Relaxed structures from a DFT study of In on Co's site at the basal ⟨a⟩ edge dislocation in Co (P63/mmc)

They can include metastable forms and reference structures, such as a clean host or a free molecule. Learned potentials proposed many of the starting structures, and made any amorphous part.

The defect in the dipole's cell (Co743In, net moment 1231.7 μB), relaxed in RPBE with the first 506 atoms held:
744
Lattice="39.1538 0 0 0.0682 24.4975 2.1788 0 0 8.7151" pbc="T T T"
Co 9.427 5.296 0.511
Co 12.111 5.293 0.528
Co 4.012 5.225 0.642
Co 6.728 5.303 0.561
Co 14.832 5.261 0.603
Co 38.115 0.956 0.746
Co 1.569 1.085 0.725
Co 17.309 1.12 0.718
Co 4.181 1.202 0.7
Co 14.694 1.227 0.691
Co 6.795 1.272 0.68
Co 9.428 1.291 0.673
Co 12.07 1.279 0.676
Co 25.227 4.828 0.71
Co 27.77 4.785 0.712
Co 30.311 4.782 0.713
Co 32.853 4.818 0.712
Co 22.678 4.904 0.705
Co 35.397 4.888 0.71
Co 20.113 5.01 0.694
Co 37.952 4.985 0.704
Co 1.378 5.101 0.686
Co 17.511 5.135 0.667
Co 5.88 9.446 0.857
Co 10.704 9.447 0.927
Co 8.297 9.457 0.914
Co 13.114 9.45 0.887
Co 8.098 3.301 1.234
Co 10.758 3.294 1.22
Co 2.815 3.167 1.345
Co 16.056 3.208 1.316
Co 5.452 3.277 1.287
Co 13.414 3.287 1.257
Co 34.178 2.823 1.438
Co 21.295 2.939 1.408
Co 36.756 2.914 1.421
Co 0.197 3.033 1.391
Co 18.688 3.068 1.37
Co 26.546 6.84 1.409
Co 29.05 6.818 1.407
Co 31.555 6.834 1.409
Co 24.046 6.899 1.417
Co 34.058 6.886 1.416
Co 21.556 6.989 1.432
Co 36.555 6.968 1.428
Co 39.034 7.077 1.449
Co 33.972 10.98 1.388
Co 21.711 11.099 1.433
Co 36.426 11.074 1.426
Co 19.091 7.109 1.463
Co 2.326 7.209 1.496
Co 16.668 7.256 1.538
Co 19.27 11.233 1.478
Co 38.873 11.199 1.466
Co 2.159 11.333 1.507
Co 16.831 11.371 1.524
Co 38.774 15.333 1.453
Co 2.073 15.455 1.482
Co 4.541 15.55 1.504
Co 16.923 15.485 1.489
Co 7.018 15.61 1.521
Co 9.498 15.634 1.53
Co 11.977 15.621 1.527
Co 14.454 15.571 1.511
Co 4.726 7.351 1.606
Co 4.603 11.448 1.552
Co 7.053 11.51 1.598
Co 9.497 11.519 1.625
Co 11.937 11.513 1.614
Co 14.385 11.471 1.573
Co 7.105 7.394 1.748
Co 14.284 7.38 1.679
Co 9.499 7.357 1.81
Co 11.901 7.366 1.789
Co 8.084 5.301 2.708
Co 10.768 5.293 2.689
Co 13.466 5.29 2.739
Co 2.685 5.163 2.847
Co 16.184 5.202 2.819
Co 5.364 5.279 2.782
Co 24.104 8.946 2.848
Co 26.58 8.887 2.831
Co 29.059 8.865 2.824
Co 31.539 8.88 2.83
Co 34.017 8.931 2.846
Co 36.408 13.135 2.837
Co 36.815 0.895 2.934
Co 0.264 1.021 2.915
Co 2.875 1.147 2.892
Co 18.617 1.054 2.909
Co 5.487 1.244 2.867
Co 16.001 1.18 2.883
Co 8.109 1.286 2.854
Co 10.75 1.288 2.852
Co 13.384 1.26 2.861
Co 26.499 4.802 2.89
Co 29.041 4.779 2.891
Co 31.582 4.795 2.891
Co 34.124 4.849 2.89
Co 23.953 4.862 2.887
Co 36.673 4.933 2.886
Co 0.084 5.042 2.875
Co 21.398 4.954 2.88
Co 18.818 5.07 2.862
Co 21.639 9.041 2.872
Co 36.488 9.019 2.867
Co 38.945 9.135 2.894
Co 19.189 9.169 2.905
Co 2.234 9.27 2.934
Co 19.297 13.301 2.887
Co 38.848 13.268 2.879
Co 2.138 13.397 2.919
Co 16.854 13.429 2.932
Co 38.682 17.392 2.898
Co 2 17.507 2.923
Co 17 17.535 2.927
Co 4.494 17.596 2.936
Co 14.507 17.618 2.94
Co 6.996 17.656 2.944
Co 9.501 17.681 2.947
Co 12.005 17.668 2.946
Co 1.774 21.559 2.94
Co 17.234 21.588 2.938
Co 4.356 21.657 2.92
Co 6.929 21.723 2.91
Co 12.077 21.736 2.91
Co 14.652 21.68 2.919
Co 9.502 21.751 2.907
Co 16.754 9.315 2.956
Co 4.665 9.403 2.997
Co 14.325 9.43 3.032
Co 4.591 13.5 2.958
Co 14.402 13.522 2.971
Co 7.047 13.562 2.987
Co 9.499 13.581 2.998
Co 11.949 13.57 2.994
Co 38.328 21.434 2.974
Co 9.501 9.449 3.107
Co 7.091 9.462 3.068
Co 11.908 9.45 3.091
Co 6.774 3.299 3.437
Co 9.428 3.297 3.399
Co 12.088 3.293 3.412
Co 1.503 3.099 3.549
Co 17.375 3.14 3.523
Co 4.133 3.23 3.496
Co 14.736 3.26 3.465
Co 35.466 2.864 3.609
Co 19.995 3.001 3.57
Co 38.051 2.971 3.586
Co 27.798 6.824 3.586
Co 30.302 6.821 3.586
Co 22.799 6.94 3.602
Co 25.295 6.865 3.591
Co 32.807 6.855 3.591
Co 35.308 6.923 3.6
Co 20.319 7.046 3.622
Co 37.798 7.02 3.615
Co 1.109 7.141 3.646
Co 35.2 11.022 3.585
Co 37.65 11.134 3.625
Co 20.49 11.164 3.634
Co 37.553 15.265 3.612
Co 0.845 15.397 3.647
Co 3.142 19.59 3.646
Co 15.861 19.616 3.647
Co 5.689 19.667 3.643
Co 8.231 19.712 3.642
Co 10.772 19.718 3.642
Co 13.314 19.685 3.644
Co 36.955 23.383 3.635
Co 0.411 23.512 3.613
Co 18.601 23.545 3.607
Co 3.012 23.633 3.595
Co 5.606 23.722 3.579
Co 13.402 23.739 3.573
Co 15.998 23.662 3.589
Co 8.2 23.768 3.565
Co 10.802 23.773 3.561
Co 17.873 7.18 3.671
Co 3.531 7.281 3.721
Co 0.939 11.266 3.665
Co 18.051 11.304 3.68
Co 3.38 11.396 3.708
Co 15.61 11.429 3.727
Co 18.152 15.428 3.654
Co 3.305 15.506 3.672
Co 15.69 15.533 3.68
Co 5.779 15.585 3.692
Co 8.258 15.627 3.706
Co 10.738 15.632 3.709
Co 13.216 15.601 3.699
Co 0.583 19.487 3.654
Co 15.473 7.331 3.782
Co 5.828 11.487 3.755
Co 8.277 11.519 3.794
Co 10.717 11.517 3.803
Co 13.16 11.499 3.775
Co 5.916 7.396 3.861
Co 13.095 7.382 3.925
Co 8.299 7.373 3.97
Co 10.701 7.354 3.988
Co 6.728 5.302 4.919
Co 9.427 5.296 4.868
Co 12.111 5.294 4.886
Co 14.694 1.227 5.049
Co 6.795 1.272 5.037
Co 9.428 1.291 5.031
Co 12.07 1.279 5.034
Co 1.378 5.101 5.043
Co 17.511 5.135 5.024
Co 4.011 5.226 4.999
Co 14.831 5.261 4.96
Co 25.342 8.911 5.017
Co 27.82 8.871 5.004
Co 30.299 8.868 5.004
Co 32.779 8.901 5.016
Co 22.87 8.989 5.038
Co 35.254 8.971 5.035
Co 37.628 13.2 5.037
Co 38.115 0.956 5.104
Co 1.569 1.085 5.083
Co 17.309 1.12 5.075
Co 4.181 1.202 5.058
Co 25.227 4.828 5.067
Co 27.77 4.785 5.07
Co 30.311 4.782 5.07
Co 32.853 4.818 5.07
Co 22.678 4.904 5.063
Co 35.397 4.888 5.068
Co 20.113 5.01 5.052
Co 37.952 4.985 5.061
Co 20.412 9.102 5.065
Co 37.719 9.074 5.058
Co 1.014 9.201 5.09
Co 17.97 9.241 5.106
Co 3.45 9.34 5.14
Co 0.915 13.334 5.078
Co 18.077 13.368 5.088
Co 3.363 13.453 5.117
Co 15.628 13.481 5.131
Co 0.76 17.452 5.092
Co 3.245 17.555 5.109
Co 5.744 17.63 5.119
Co 13.257 17.647 5.123
Co 15.755 17.58 5.113
Co 8.248 17.673 5.125
Co 10.753 17.679 5.126
Co 0.477 21.499 5.134
Co 3.067 21.612 5.108
Co 15.941 21.639 5.106
Co 5.642 21.695 5.093
Co 8.215 21.742 5.087
Co 10.789 21.749 5.087
Co 13.364 21.713 5.092
Co 5.88 9.446 5.214
Co 15.539 9.382 5.171
Co 13.114 9.45 5.245
Co 5.819 13.536 5.153
Co 8.274 13.576 5.174
Co 10.724 13.579 5.176
Co 13.175 13.552 5.164
Co 10.704 9.447 5.285
Co 8.297 9.457 5.272
Co 5.452 3.278 5.645
Co 8.099 3.301 5.591
Co 10.759 3.294 5.577
Co 13.414 3.287 5.615
Co 0.197 3.033 5.748
Co 18.688 3.068 5.727
Co 2.815 3.167 5.703
Co 16.056 3.208 5.674
Co 33.972 10.98 5.746
Co 6.902 23.75 5.75
Co 9.5 23.775 5.739
Co 12.103 23.761 5.744
Co 34.178 2.823 5.795
Co 21.295 2.939 5.766
Co 36.756 2.914 5.778
Co 26.546 6.84 5.767
Co 29.05 6.818 5.765
Co 31.555 6.834 5.767
Co 24.046 6.899 5.774
Co 34.058 6.886 5.774
Co 21.556 6.989 5.789
Co 36.555 6.968 5.786
Co 19.091 7.109 5.82
Co 39.034 7.077 5.806
Co 21.711 11.099 5.791
Co 36.426 11.074 5.784
Co 19.27 11.233 5.835
Co 38.873 11.199 5.823
Co 38.774 15.333 5.81
Co 2.073 15.455 5.839
Co 16.923 15.485 5.847
Co 38.447 19.429 5.842
Co 1.865 19.542 5.828
Co 4.416 19.633 5.823
Co 17.138 19.57 5.829
Co 6.96 19.694 5.821
Co 9.501 19.72 5.82
Co 12.043 19.706 5.822
Co 14.587 19.655 5.824
Co 38.261 23.447 5.803
Co 1.712 23.575 5.783
Co 17.298 23.608 5.777
Co 4.309 23.683 5.766
Co 14.7 23.706 5.76
Co 2.326 7.209 5.854
Co 16.668 7.256 5.895
Co 2.159 11.333 5.865
Co 4.603 11.448 5.91
Co 16.831 11.371 5.882
Co 14.385 11.471 5.93
Co 4.541 15.55 5.861
Co 7.018 15.61 5.879
Co 9.498 15.634 5.888
Co 11.977 15.621 5.884
Co 14.454 15.571 5.869
Co 4.726 7.352 5.964
Co 14.284 7.38 6.036
Co 7.053 11.51 5.956
Co 9.497 11.519 5.982
Co 11.937 11.513 5.972
Co 7.105 7.393 6.106
Co 11.901 7.366 6.147
Co 9.498 7.357 6.167
Co 10.768 5.293 7.047
Co 5.364 5.28 7.14
Co 8.084 5.301 7.065
Co 13.467 5.29 7.097
Co 2.875 1.147 7.249
Co 5.487 1.244 7.225
Co 16.001 1.18 7.24
Co 8.109 1.286 7.211
Co 10.75 1.288 7.21
Co 13.385 1.26 7.218
Co 26.499 4.802 7.247
Co 29.041 4.779 7.249
Co 31.582 4.795 7.249
Co 34.124 4.849 7.248
Co 23.953 4.862 7.244
Co 36.673 4.933 7.244
Co 0.084 5.042 7.233
Co 21.398 4.954 7.237
Co 18.818 5.07 7.22
Co 2.685 5.163 7.205
Co 16.184 5.202 7.176
Co 24.104 8.946 7.205
Co 26.58 8.887 7.188
Co 29.059 8.865 7.181
Co 31.539 8.88 7.188
Co 34.017 8.931 7.204
Co 21.639 9.041 7.229
Co 36.488 9.019 7.225
Co 36.408 13.135 7.194
Co 19.297 13.3 7.245
Co 38.848 13.268 7.237
Co 36.815 0.895 7.292
Co 0.264 1.021 7.273
Co 18.617 1.054 7.266
Co 38.945 9.135 7.252
Co 19.189 9.169 7.262
Co 2.234 9.27 7.291
Co 16.754 9.314 7.314
Co 2.138 13.397 7.276
Co 16.854 13.429 7.289
Co 4.591 13.5 7.315
Co 14.402 13.522 7.328
Co 7.047 13.562 7.345
Co 38.682 17.392 7.256
Co 2 17.507 7.28
Co 17.001 17.535 7.285
Co 4.494 17.596 7.293
Co 14.507 17.618 7.297
Co 6.996 17.656 7.302
Co 9.501 17.681 7.305
Co 12.005 17.668 7.304
Co 38.328 21.434 7.332
Co 1.774 21.558 7.298
Co 17.234 21.588 7.296
Co 4.356 21.658 7.278
Co 6.929 21.723 7.268
Co 12.077 21.736 7.267
Co 14.652 21.68 7.276
Co 9.502 21.751 7.265
Co 4.665 9.403 7.354
Co 14.325 9.43 7.389
Co 7.091 9.461 7.426
Co 11.908 9.45 7.449
Co 9.499 13.581 7.356
Co 11.949 13.57 7.351
Co 9.501 9.449 7.464
Co 6.773 3.299 7.794
Co 9.428 3.296 7.756
Co 12.088 3.293 7.769
Co 14.736 3.26 7.823
Co 19.995 3.001 7.927
Co 38.051 2.971 7.944
Co 1.503 3.099 7.906
Co 17.375 3.14 7.881
Co 4.133 3.23 7.853
Co 27.798 6.824 7.944
Co 30.302 6.821 7.944
Co 25.295 6.865 7.948
Co 32.807 6.855 7.948
Co 35.2 11.022 7.943
Co 5.605 23.722 7.937
Co 13.402 23.739 7.93
Co 15.998 23.662 7.947
Co 8.2 23.768 7.922
Co 10.802 23.773 7.919
Co 35.466 2.864 7.967
Co 22.799 6.94 7.959
Co 35.308 6.923 7.958
Co 20.319 7.046 7.98
Co 37.798 7.02 7.973
Co 1.109 7.141 8.003
Co 17.873 7.18 8.028
Co 37.65 11.134 7.982
Co 20.49 11.164 7.992
Co 0.939 11.266 8.022
Co 18.051 11.304 8.037
Co 37.553 15.265 7.969
Co 0.845 15.397 8.005
Co 18.152 15.428 8.011
Co 3.305 15.506 8.03
Co 15.69 15.532 8.037
Co 5.779 15.585 8.049
Co 0.583 19.487 8.012
Co 3.142 19.59 8.003
Co 15.861 19.616 8.005
Co 5.689 19.667 8
Co 8.231 19.712 7.999
Co 10.772 19.718 8
Co 13.314 19.685 8.001
Co 36.955 23.383 7.993
Co 0.411 23.512 7.971
Co 18.601 23.545 7.965
Co 3.012 23.633 7.953
Co 3.531 7.281 8.078
Co 15.473 7.33 8.139
Co 3.38 11.396 8.066
Co 15.61 11.429 8.085
Co 5.828 11.487 8.112
Co 13.16 11.5 8.132
Co 8.258 15.627 8.063
Co 10.738 15.632 8.067
Co 13.216 15.601 8.056
Co 5.916 7.397 8.218
Co 8.276 11.519 8.152
Co 10.717 11.517 8.16
Co 8.298 7.372 8.327
Co 10.701 7.354 8.346
Co 13.095 7.382 8.282
Co 25.342 8.911 9.374
Co 27.82 8.871 9.362
Co 30.299 8.868 9.361
Co 32.779 8.901 9.373
Co 22.87 8.989 9.395
Co 35.254 8.971 9.392
Co 20.412 9.102 9.423
Co 37.719 9.074 9.416
Co 1.014 9.201 9.448
Co 37.628 13.2 9.395
Co 0.915 13.334 9.435
Co 18.077 13.368 9.446
Co 0.76 17.452 9.449
Co 5.642 21.695 9.45
Co 8.215 21.742 9.444
Co 10.789 21.749 9.444
Co 13.364 21.713 9.449
Co 17.97 9.241 9.464
Co 3.45 9.34 9.498
Co 15.539 9.382 9.529
Co 3.363 13.453 9.475
Co 5.819 13.536 9.511
Co 15.628 13.481 9.489
Co 8.274 13.576 9.531
Co 10.724 13.579 9.534
Co 13.175 13.551 9.521
Co 3.245 17.555 9.466
Co 5.744 17.63 9.477
Co 13.257 17.647 9.48
Co 15.755 17.58 9.471
Co 8.248 17.673 9.482
Co 10.753 17.679 9.484
Co 0.477 21.499 9.492
Co 3.066 21.612 9.465
Co 15.941 21.639 9.463
Co 1.712 23.575 10.14
Co 17.298 23.608 10.134
Co 4.309 23.683 10.124
Co 6.902 23.75 10.108
Co 14.7 23.706 10.117
Co 9.5 23.776 10.097
Co 12.103 23.761 10.102
Co 38.447 19.429 10.2
Co 1.865 19.542 10.185
Co 4.416 19.632 10.18
Co 17.138 19.57 10.187
Co 6.96 19.694 10.178
Co 9.501 19.72 10.178
Co 12.043 19.706 10.179
Co 14.587 19.655 10.181
Co 38.261 23.447 10.16
Co 19.919 0.993 0.739
Co 27.722 0.721 0.783
Co 30.326 0.733 0.788
Co 25.124 0.785 0.772
Co 32.925 0.766 0.776
Co 35.518 0.844 0.762
Co 22.524 0.871 0.755
Co 29.029 2.745 1.445
Co 23.88 2.842 1.428
Co 26.458 2.771 1.44
Co 31.605 2.768 1.443
Co 26.613 10.926 1.369
Co 29.068 10.906 1.36
Co 31.52 10.923 1.368
Co 24.158 10.993 1.398
Co 24.255 15.105 1.363
Co 33.908 15.072 1.351
Co 21.822 15.231 1.424
Co 36.336 15.197 1.412
Co 19.38 15.365 1.46
Co 29.114 17.041 2.59
Co 31.488 17.104 2.611
Co 29.074 12.949 2.743
Co 26.677 16.973 2.656
Co 33.861 17.12 2.732
Co 24.175 13.042 2.8
Co 26.628 12.962 2.766
Co 31.518 12.971 2.753
Co 33.966 13.029 2.795
Co 21.737 13.166 2.847
Co 24.321 17.16 2.766
Co 36.248 17.257 2.845
Co 23.822 0.819 2.939
Co 34.222 0.799 2.947
Co 21.222 0.929 2.925
Co 21.919 17.292 2.859
Co 19.477 17.422 2.904
Co 26.426 0.743 2.959
Co 29.021 0.716 2.97
Co 31.628 0.74 2.96
Co 22.427 21.342 2.99
Co 35.714 21.304 3.013
Co 19.817 21.47 2.955
Co 25.076 21.209 3.055
Co 30.427 21.186 3.117
Co 33.081 21.21 3.063
Co 27.745 21.265 3.176
Co 27.841 10.912 3.542
Co 30.295 10.909 3.542
Co 25.453 15.023 3.509
Co 27.881 14.997 3.465
Co 30.289 15.016 3.451
Co 32.697 15.037 3.498
Co 30.317 2.75 3.622
Co 25.17 2.801 3.612
Co 27.744 2.754 3.623
Co 32.891 2.791 3.619
Co 22.589 2.888 3.597
Co 32.747 10.946 3.556
Co 22.932 11.043 3.595
Co 25.383 10.953 3.561
Co 35.123 15.128 3.565
Co 23.034 15.163 3.576
Co 20.6 15.299 3.623
Co 23.814 23.3 3.64
Co 21.2 23.421 3.622
Co 34.52 19.249 3.725
Co 23.581 19.281 3.703
Co 20.976 19.402 3.666
Co 37.156 19.368 3.677
Co 18.409 19.516 3.653
Co 26.425 23.226 3.664
Co 29.1 23.205 3.669
Co 31.735 23.221 3.668
Co 34.35 23.28 3.655
Co 31.83 19.188 3.808
Co 26.261 19.15 3.865
Co 29.177 19.174 3.907
Co 27.892 17.124 4.746
Co 30.298 17.092 4.758
Co 32.673 17.093 4.843
Co 27.852 12.953 4.933
Co 30.294 12.961 4.923
Co 25.502 17.05 4.876
Co 25.403 12.997 4.964
Co 32.74 12.996 4.952
Co 22.956 13.1 5.003
Co 35.188 13.076 4.995
Co 20.518 13.233 5.046
Co 23.126 17.224 5.002
Co 35.048 17.187 4.977
Co 27.723 0.724 5.142
Co 30.33 0.725 5.144
Co 25.118 0.78 5.125
Co 32.929 0.767 5.13
Co 35.519 0.845 5.119
Co 22.52 0.873 5.109
Co 19.917 0.993 5.095
Co 37.459 17.325 5.057
Co 20.704 17.359 5.065
Co 18.242 17.479 5.096
Co 21.115 21.408 5.148
Co 18.52 21.533 5.122
Co 23.74 21.276 5.19
Co 34.403 21.25 5.214
Co 37.026 21.371 5.169
Co 26.394 21.181 5.292
Co 29.09 21.189 5.33
Co 31.763 21.197 5.265
Co 29.082 15.026 5.619
Co 26.613 10.925 5.726
Co 29.068 10.905 5.716
Co 31.52 10.924 5.726
Co 26.673 15.021 5.653
Co 31.489 15.022 5.652
Co 24.243 15.084 5.728
Co 33.91 15.073 5.71
Co 29.03 2.744 5.802
Co 23.88 2.842 5.785
Co 26.457 2.77 5.797
Co 31.604 2.767 5.8
Co 24.158 10.995 5.757
Co 21.818 15.231 5.781
Co 36.337 15.196 5.771
Co 19.379 15.365 5.819
Co 19.688 19.46 5.836
Co 27.758 23.193 5.844
Co 30.416 23.21 5.843
Co 33.045 23.244 5.841
Co 25.121 23.261 5.824
Co 35.654 23.329 5.824
Co 22.505 23.359 5.808
Co 19.897 23.485 5.792
Co 24.92 19.205 5.902
Co 33.177 19.208 5.941
Co 22.273 19.343 5.856
Co 35.85 19.309 5.874
Co 27.727 19.194 5.995
Co 30.473 19.185 5.992
Co 29.085 17.124 6.903
Co 26.712 17.11 6.964
Co 31.473 17.097 6.968
Co 26.621 12.965 7.12
Co 29.081 12.952 7.097
Co 31.517 12.976 7.114
Co 24.328 17.144 7.122
Co 33.851 17.126 7.091
Co 24.178 13.047 7.164
Co 33.965 13.029 7.153
Co 21.737 13.166 7.204
Co 21.924 17.294 7.219
Co 36.245 17.258 7.203
Co 26.419 0.742 7.311
Co 29.026 0.715 7.322
Co 31.633 0.747 7.316
Co 23.818 0.828 7.296
Co 34.223 0.802 7.304
Co 21.22 0.932 7.282
Co 19.478 17.422 7.262
Co 22.415 21.348 7.345
Co 19.814 21.471 7.311
Co 25.023 21.245 7.388
Co 33.094 21.219 7.417
Co 35.717 21.306 7.369
Co 27.739 21.169 7.511
Co 30.467 21.206 7.457
Co 27.878 14.98 7.784
Co 30.281 15.037 7.813
Co 27.841 10.909 7.895
Co 30.294 10.908 7.898
Co 32.746 10.947 7.913
Co 25.385 10.953 7.918
Co 32.696 15.036 7.854
Co 25.466 15.056 7.868
Co 35.122 15.13 7.921
Co 23.034 15.16 7.935
Co 25.169 2.802 7.971
Co 27.743 2.75 7.979
Co 30.317 2.75 7.98
Co 32.892 2.793 7.978
Co 22.588 2.89 7.956
Co 22.933 11.044 7.953
Co 20.601 15.299 7.98
Co 26.182 19.213 8.029
Co 23.568 19.281 8.049
Co 20.974 19.403 8.023
Co 37.157 19.369 8.034
Co 18.408 19.516 8.01
Co 26.429 23.226 8.002
Co 29.093 23.199 8.013
Co 31.74 23.228 8.026
Co 23.806 23.313 7.999
Co 34.351 23.283 8.013
Co 21.198 23.424 7.979
Co 29.217 19.213 8.096
Co 31.845 19.193 8.143
Co 34.524 19.252 8.083
Co 27.905 16.933 9.08
Co 30.276 17.151 9.116
Co 25.536 17.126 9.228
Co 32.661 17.086 9.199
Co 27.854 12.947 9.283
Co 25.396 12.995 9.316
Co 30.3 12.955 9.276
Co 32.741 12.997 9.311
Co 35.041 17.189 9.333
Co 22.956 13.105 9.363
Co 35.188 13.076 9.353
Co 20.519 13.234 9.404
Co 23.134 17.22 9.356
Co 37.458 17.325 9.413
Co 20.709 17.36 9.422
Co 18.243 17.48 9.453
Co 23.718 21.293 9.546
Co 21.113 21.409 9.506
Co 37.025 21.37 9.527
Co 18.52 21.533 9.481
Co 31.783 21.207 9.618
Co 34.403 21.25 9.574
Co 26.309 21.292 9.58
Co 29.167 21.273 9.631
Co 26.67 14.982 10.008
Co 29.087 14.991 9.983
Co 31.484 15.031 10.004
Co 22.272 19.343 10.216
Co 35.85 19.307 10.233
Co 19.688 19.46 10.193
Co 27.756 23.197 10.195
Co 30.436 23.22 10.21
Co 25.101 23.272 10.194
Co 33.051 23.251 10.202
Co 35.655 23.329 10.182
Co 22.498 23.367 10.169
Co 19.897 23.486 10.151
Co 24.836 19.227 10.252
In 27.697 19.179 10.311
Co 33.169 19.202 10.301
Co 30.57 19.202 10.357
